Relaxed crystal structures

LiLa2HO3 (Immm), relaxed in r2SCAN:
{"group": "Immm", "cell": {"a": 3.57, "b": 3.77, "c": 12.905}, "sites": [["Li", "2a", 0, 0, 0], ["La", "4i", 0, 0, 0.3636], ["O", "2d", 0.5, 0, 0.5], ["O", "4i", 0, 0, 0.1768], ["H", "2b", 0, 0.5, 0.5]]}

LiLa2TaO6 (R-3), relaxed in r2SCAN:
{"group": "R-3", "cell": {"a": 5.694, "c": 13.539}, "sites": [["Ta", "3a", 0, 0, 0], ["Li", "3b", 0, 0, 0.5], ["La", "6c", 0, 0, 0.2513], ["O", "18f", 0.0757, 0.3178, 0.0823]]}

LiLa2NbO6 (R-3), relaxed in r2SCAN:
{"group": "R-3", "cell": {"a": 5.692, "c": 13.51}, "sites": [["Nb", "3a", 0, 0, 0], ["Li", "3b", 0, 0, 0.5], ["La", "6c", 0, 0, 0.2517], ["O", "18f", 0.0761, 0.3185, 0.0823]]}

LiLa2AsO6 (R-3), relaxed in r2SCAN:
{"group": "R-3", "cell": {"a": 5.474, "c": 13.198}, "sites": [["As", "3a", 0, 0, 0], ["Li", "3b", 0, 0, 0.5], ["La", "6c", 0, 0, 0.25], ["O", "18f", 0.1067, 0.3116, 0.0796]]}

LiLa2TaO6 (C2/m), relaxed in r2SCAN:
{"group": "C2/m", "cell": {"a": 9.841, "b": 5.584, "c": 5.67, "beta": 125}, "sites": [["Li", "2a", 0, 0, 0], ["La", "4i", 0.2525, 0, 0.7673], ["Ta", "2d", 0, 0.5, 0.5], ["O", "4i", 0.2643, 0, 0.3654], ["O", "8j", 0.0556, 0.255, 0.7956]]}

Li2LaAlO4 (I-42m), relaxed in r2SCAN:
{"group": "I-42m", "cell": {"a": 5.196, "c": 6.657}, "sites": [["Al", "2a", 0, 0, 0], ["La", "2b", 0, 0, 0.5], ["Li", "4d", 0, 0.5, 0.25], ["O", "8i", 0.1988, 0.1988, 0.1509]]}

Cs2LiLaH6 (Fm-3m), relaxed in r2SCAN:
{"group": "Fm-3m", "cell": {"a": 9.191}, "sites": [["La", "4a", 0, 0, 0], ["Li", "4b", 0.5, 0.5, 0.5], ["Cs", "8c", 0.25, 0.25, 0.25], ["H", "24e", 0.2571, 0, 0]]}

Cs2LiYH6 (Fm-3m), relaxed in r2SCAN:
{"group": "Fm-3m", "cell": {"a": 9.009}, "sites": [["Y", "4a", 0, 0, 0], ["Li", "4b", 0.5, 0.5, 0.5], ["Cs", "8c", 0.25, 0.25, 0.25], ["H", "24e", 0.2443, 0, 0]]}

LiLaO2 (Cmcm), relaxed in r2SCAN:
{"group": "Cmcm", "cell": {"a": 3.416, "b": 17.76, "c": 3.699}, "sites": [["La", "4c", 0, 0.3351, 0.25], ["Li", "4c", 0, 0.0376, 0.25], ["O", "4c", 0, 0.197, 0.25], ["O", "4c", 0, 0.9311, 0.25]]}

LiLa2VO6 (R-3), relaxed in r2SCAN:
{"group": "R-3", "cell": {"a": 5.513, "c": 13.17}, "sites": [["V", "3a", 0, 0, 0], ["Li", "3b", 0, 0, 0.5], ["La", "6c", 0, 0, 0.2508], ["O", "18f", 0.0946, 0.3139, 0.0807]]}

LiLa2AsO6 (C2), relaxed in r2SCAN:
{"group": "C2", "cell": {"a": 16.416, "b": 4.139, "c": 4.122, "beta": 92.58}, "sites": [["As", "2a", 0, 0, 0], ["Li", "2b", 0, 0.5213, 0.5], ["La", "4c", 0.1752, 0.2878, 0.7397], ["O", "4c", 0.0636, 0.2402, 0.2318], ["O", "4c", 0.0653, 0.7858, 0.777], ["O", "4c", 0.2499, 0.7927, 0.749]]}

LiLa2VO6 (C2), relaxed in r2SCAN:
{"group": "C2", "cell": {"a": 16.426, "b": 4.13, "c": 4.146, "beta": 92.17}, "sites": [["V", "2a", 0, 0, 0], ["Li", "2b", 0, 0.523, 0.5], ["La", "4c", 0.1754, 0.2861, 0.7408], ["O", "4c", 0.0632, 0.2441, 0.2316], ["O", "4c", 0.0662, 0.7845, 0.7712], ["O", "4c", 0.2508, 0.789, 0.7493]]}
